Relaxed crystal structures

Lu7Ni2Te2 (Imm2), relaxed in PBE:
{"group": "Imm2", "cell": {"a": 3.798, "b": 15.198, "c": 9.423}, "sites": [["Lu", "2a", 0, 0, 0], ["Lu", "4d", 0, 0.135, 0.4189], ["Lu", "4d", 0, 0.3141, 0.625], ["Lu", "4d", 0, 0.3537, 0.2737], ["Ni", "4d", 0, 0.236, 0.9309], ["Te", "2a", 0, 0, 0.6612], ["Te", "2b", 0, 0.5, 0.7672]]}

Sc6NiTe2 (P-62m), relaxed in PBE:
{"group": "P-62m", "cell": {"a": 7.79, "c": 3.733}, "sites": [["Sc", "3f", 0.2382, 0, 0], ["Sc", "3g", 0.6073, 0, 0.5], ["Ni", "1b", 0, 0, 0.5], ["Te", "2c", "1/3", "2/3", 0]]}

Zr6NiTe2 (P-62m), relaxed in PBE:
{"group": "P-62m", "cell": {"a": 7.729, "c": 3.713}, "sites": [["Zr", "3f", 0.2389, 0, 0], ["Zr", "3g", 0.594, 0, 0.5], ["Ni", "1b", 0, 0, 0.5], ["Te", "2c", "1/3", "2/3", 0]]}

Ni3GeTe2 (P63/mmc), relaxed in PBE:
{"group": "P6_3/mmc", "cell": {"a": 3.96, "c": 16.973}, "sites": [["Ni", "4e", 0, 0, 0.1703], ["Ni", "2c", "1/3", "2/3", 0.25], ["Ge", "2d", "1/3", "2/3", 0.75], ["Te", "4f", "1/3", "2/3", 0.0974]]}

Sc6NiSbTe (P-6), relaxed in PBE:
{"group": "P-6", "cell": {"a": 7.758, "c": 3.787}, "sites": [["Sc", "3j", 0.2377, 0.0001, 0], ["Sc", "3k", 0.6098, 0.0038, 0.5], ["Ni", "1b", 0, 0, 0.5], ["Te", "1c", "1/3", "2/3", 0], ["Sb", "1e", "2/3", "1/3", 0]]}

Y6NiTe2 (P-62m), relaxed in PBE:
{"group": "P-62m", "cell": {"a": 8.412, "c": 3.931}, "sites": [["Y", "3f", 0.2385, 0, 0], ["Y", "3g", 0.5965, 0, 0.5], ["Ni", "1b", 0, 0, 0.5], ["Te", "2c", "1/3", "2/3", 0]]}

V6NiTe (Pm-3), relaxed in PBE:
{"group": "Pm-3", "cell": {"a": 4.812}, "sites": [["V", "6f", 0.2413, 0, 0.5], ["Ni", "1a", 0, 0, 0], ["Te", "1b", 0.5, 0.5, 0.5]]}

Ti6NiTe (Pm-3), relaxed in PBE:
{"group": "Pm-3", "cell": {"a": 5.08}, "sites": [["Ti", "6f", 0.2381, 0, 0.5], ["Ni", "1a", 0, 0, 0], ["Te", "1b", 0.5, 0.5, 0.5]]}

Ni5SnTe2 (I4/mmm), relaxed in PBE:
{"group": "I4/mmm", "cell": {"a": 3.784, "c": 20.009}, "sites": [["Sn", "2a", 0, 0, 0], ["Ni", "2b", 0, 0, 0.5], ["Ni", "8g", 0, 0.5, 0.0912], ["Te", "4e", 0, 0, 0.3267]]}

Y3Sc3NiTe2 (P-62m), relaxed in PBE:
{"group": "P-62m", "cell": {"a": 7.997, "c": 3.953}, "sites": [["Sc", "3f", 0.2292, 0, 0], ["Y", "3g", 0.6073, 0, 0.5], ["Ni", "1b", 0, 0, 0.5], ["Te", "2c", "1/3", "2/3", 0]]}

Sc6NiSnTe (P-6), relaxed in PBE:
{"group": "P-6", "cell": {"a": 7.9, "c": 3.66}, "sites": [["Sc", "3j", 0.239, 0.0009, 0], ["Sc", "3k", 0.6061, -0.0059, 0.5], ["Ni", "1b", 0, 0, 0.5], ["Te", "1c", "1/3", "2/3", 0], ["Sn", "1e", "2/3", "1/3", 0]]}

NiMo3Te4 (P-1), relaxed in PBE:
{"group": "P-1", "cell": {"a": 7.24, "b": 7.162, "c": 7.209, "alpha": 90.97, "beta": 90.12, "gamma": 95.95}, "sites": [["Mo", "2i", 0.2528, 0.4114, 0.5538], ["Mo", "2i", 0.5441, 0.2487, 0.4254], ["Mo", "2i", 0.4247, 0.537, 0.2352], ["Te", "2i", 0.3622, 0.0988, 0.7422], ["Te", "2i", 0.7622, 0.4065, 0.11], ["Te", "2i", 0.1347, 0.7251, 0.3742], ["Te", "2i", 0.194, 0.2017, 0.2313], ["Ni", "2i", 0.4915, 0.1734, 0.0628]]}
